Relaxed point defects in YRh (Pm-3m)

Each is one defect in a periodic cell, named by the atoms that it adds and removes. Nearby atoms may have rearranged, and its site needn't be the most stable one. Unless it was free, the lattice is the bulk crystal's, which may come from another functional.

Tl in place of one Y atom (Rh27TlY26), relaxed in r2SCAN:
54
Lattice="10.2484 0 0 0 10.2484 0 0 0 10.2484" pbc="T T T"
Tl 0.005 0.003 0.002
Y 3.356 0.003 0.002
Y 6.901 0.003 0.002
Y 0.005 3.355 0.002
Y 3.424 3.422 0.002
Y 6.834 3.422 0.002
Y 3.424 6.832 0.002
Y 6.834 6.832 0.002
Y 0.005 6.899 0.002
Rh 1.719 1.717 1.716
Rh 5.128 1.699 1.699
Rh 8.538 1.717 1.716
Rh 1.702 5.126 1.699
Rh 5.129 5.127 1.707
Rh 8.556 5.126 1.698
Rh 1.719 8.536 1.716
Rh 8.539 8.537 1.716
Rh 5.128 8.554 1.698
Y 0.005 0.003 3.354
Y 3.424 0.003 3.421
Y 6.834 0.003 3.421
Y 0.005 3.422 3.421
Y 3.424 3.422 3.421
Y 6.834 3.422 3.421
Y 0.005 6.832 3.421
Y 3.424 6.831 3.421
Y 6.834 6.832 3.421
Rh 1.702 1.7 5.126
Rh 5.129 1.708 5.126
Rh 8.556 1.699 5.126
Rh 1.71 5.127 5.126
Rh 5.129 5.127 5.126
Rh 8.548 5.127 5.126
Rh 5.129 8.546 5.126
Rh 1.701 8.554 5.126
Rh 8.556 8.554 5.126
Y 3.424 0.003 6.831
Y 6.834 0.003 6.831
Y 0.005 3.422 6.831
Y 3.424 3.422 6.83
Y 6.834 3.422 6.831
Y 0.005 6.832 6.831
Y 3.424 6.832 6.831
Y 6.834 6.832 6.831
Y 0.005 0.003 6.898
Rh 1.719 1.717 8.535
Rh 8.538 1.717 8.536
Rh 5.129 5.127 8.545
Rh 1.719 8.536 8.536
Rh 8.539 8.537 8.536
Rh 5.128 1.699 8.553
Rh 1.702 5.126 8.553
Rh 8.556 5.127 8.553
Rh 5.128 8.554 8.553
